Relaxed structures: InNbO4

One point defect at a time was put into InNbO4: In-on-Nb antisite; Nb interstitial. The perfect cell has 24 atoms. Its lattice was held, and the atoms relaxed.

InNbO4 (Pnc2), relaxed in HSE06:
{"group": "Pnc2", "cell": {"a": 5.193, "b": 4.813, "c": 5.802}, "sites": [["In", "2a", 0, 0, 0.0103], ["Nb", "2b", 0.5, 0, 0.6393], ["O", "4c", 0.1949, 0.7084, 0.2226], ["O", "4c", 0.3451, 0.2426, 0.9435]]}

A neutral In-on-Nb antisite in InNbO4 (Pnc2), 24-atom cell, spin-polarized, relaxed in HSE06:
24
Lattice="-5.1931 -4.8131 0 5.1931 -4.8131 0 0 4.8131 5.802" pbc="T T T"
O 1.789 -6.027 0.28
O 3.404 -3.6 0.28
O -3.374 -5.99 0.385
O -1.819 -3.637 0.385
O -0.924 -5.723 1.64
O -4.269 -3.903 1.64
O 0.787 -3.738 1.556
O -0.787 -1.075 1.556
In 2.597 -4.813 2.038
Nb -2.597 -4.813 2.088
In 0 -7.22 2.836
In 0 -2.407 3
O -1.803 -3.583 3.229
O 1.803 -1.23 3.229
O 3.465 -3.458 3.322
O -3.465 -1.355 3.322
O 1.058 -3.447 4.463
O -1.058 -1.366 4.463
O 4.216 -1.35 4.568
O 0.978 1.35 4.568
Nb -2.692 -2.376 4.938
Nb 2.692 -2.437 4.938
In 0.023 -4.733 5.664
In -0.023 -0.08 5.664

A neutral In-on-Nb antisite in InNbO4 (Pnc2), 24-atom cell, spin-polarized, relaxed in PBEsol:
24
Lattice="-5.2 -4.8172 0 5.2 -4.8172 0 0 4.8172 5.7932" pbc="T T T"
O 1.721 -6.056 0.277
O 3.479 -3.579 0.277
O -3.368 -5.961 0.401
O -1.832 -3.674 0.401
O 0.891 -3.712 1.49
O -0.891 -1.105 1.49
O -0.99 -5.807 1.629
O -4.21 -3.827 1.629
In 2.6 -4.817 1.998
Nb -2.6 -4.817 2.13
In 0 -7.226 2.845
In 0 -2.409 2.851
O -1.79 -3.584 3.268
O 3.461 -3.469 3.345
O -3.461 -1.348 3.345
O 1.79 -1.233 3.268
O 1.044 -3.472 4.434
O -1.044 -1.345 4.434
O 4.203 -1.36 4.534
O 0.997 1.36 4.534
Nb -2.653 -2.369 4.965
Nb 2.653 -2.449 4.965
In 0.03 -4.78 5.716
In -0.03 -0.037 5.716

A neutral In-on-Nb antisite in InNbO4 (Pnc2), 24-atom cell, spin-polarized, relaxed in r2SCAN:
24
Lattice="-5.2009 -4.8309 0 5.2009 -4.8309 0 0 4.8309 5.8055" pbc="T T T"
O 1.779 -6.059 0.29
O 3.422 -3.603 0.29
O -3.378 -5.997 0.398
O -1.823 -3.665 0.398
O 0.796 -3.772 1.543
O -0.796 -1.059 1.543
O -0.924 -5.763 1.638
O -4.277 -3.899 1.638
In 2.6 -4.831 2.029
Nb -2.6 -4.831 2.107
In 0 -7.246 2.854
In 0 -2.415 2.945
O -1.795 -3.6 3.244
O 1.795 -1.231 3.244
O 3.467 -3.474 3.332
O -3.467 -1.357 3.332
O 1.044 -3.461 4.456
O -1.044 -1.37 4.456
O 4.213 -1.356 4.558
O 0.988 1.356 4.558
Nb 2.679 -2.461 4.95
Nb -2.679 -2.37 4.95
In 0.014 -4.76 5.669
In -0.014 -0.071 5.669

A neutral Nb interstitial in InNbO4 (Pnc2), 24-atom cell, spin-polarized, relaxed in HSE06:
25
Lattice="-5.1931 -4.8131 0 5.1931 -4.8131 0 0 4.8131 5.802" pbc="T T T"
In -5.06 -4.875 0.029
In -0.006 -4.863 0.029
O 1.808 -6.03 0.327
O 3.512 -3.708 0.327
O -1.656 -3.611 0.414
O 1.783 -1.314 0.414
O -0.933 -5.929 1.617
O 1.098 -3.878 1.603
O -4.133 -3.809 1.617
O -0.971 -1.047 1.603
Nb -2.533 -4.869 1.959
Nb 2.66 -4.869 2.08
In -5.13 -2.462 2.834
In 0.063 -2.462 2.789
O -1.658 -3.522 3.216
O 1.785 -1.403 3.216
O 3.461 -3.656 3.27
O -3.334 -1.269 3.27
O 1.029 -3.552 4.503
O -0.902 -1.373 4.503
O 4.292 -1.424 4.495
Nb 2.66 -0.056 4.503
O 1.028 1.312 4.495
Nb 2.635 -2.619 4.916
Nb -2.508 -2.306 4.916

A neutral Nb interstitial in InNbO4 (Pnc2), 24-atom cell, spin-polarized, relaxed in PBEsol:
25
Lattice="-5.2 -4.8172 0 5.2 -4.8172 0 0 4.8172 5.7932" pbc="T T T"
In -5.07 -4.881 0.026
In -0.003 -4.865 0.026
O 1.821 -6.04 0.347
O 3.506 -3.707 0.347
O -1.663 -3.616 0.429
O 1.79 -1.314 0.429
O -0.946 -5.941 1.595
O 1.09 -3.872 1.593
O -4.127 -3.805 1.595
O -0.963 -1.057 1.593
Nb -2.536 -4.873 1.946
Nb 2.664 -4.873 2.062
In -5.136 -2.465 2.822
In 0.064 -2.465 2.775
O -1.679 -3.532 3.209
O 1.806 -1.397 3.209
O 3.466 -3.661 3.29
O -3.339 -1.269 3.29
O 1.004 -3.559 4.481
O -0.877 -1.37 4.481
O 4.277 -1.416 4.494
Nb 2.664 -0.056 4.522
O 1.05 1.304 4.494
Nb 2.631 -2.644 4.897
Nb -2.504 -2.285 4.897

A neutral Nb interstitial in InNbO4 (Pnc2), 24-atom cell, spin-polarized, relaxed in r2SCAN:
25
Lattice="-5.2009 -4.8309 0 5.2009 -4.8309 0 0 4.8309 5.8055" pbc="T T T"
In -5.071 -4.895 0.03
In -0.003 -4.879 0.03
O 1.813 -6.054 0.334
O 3.515 -3.72 0.334
O -1.653 -3.624 0.425
O 1.78 -1.319 0.425
O -0.931 -5.96 1.609
O 1.096 -3.886 1.599
O -4.143 -3.814 1.609
O -0.969 -1.057 1.599
Nb -2.537 -4.887 1.955
Nb 2.664 -4.887 2.083
In -5.137 -2.472 2.841
In 0.064 -2.472 2.778
O -1.664 -3.528 3.212
O 1.792 -1.415 3.212
O 3.476 -3.668 3.284
O -3.348 -1.275 3.284
O 1.017 -3.574 4.493
O -0.89 -1.369 4.493
O 4.299 -1.424 4.505
Nb 2.664 -0.056 4.504
O 1.029 1.312 4.505
Nb 2.63 -2.641 4.92
Nb -2.502 -2.302 4.92
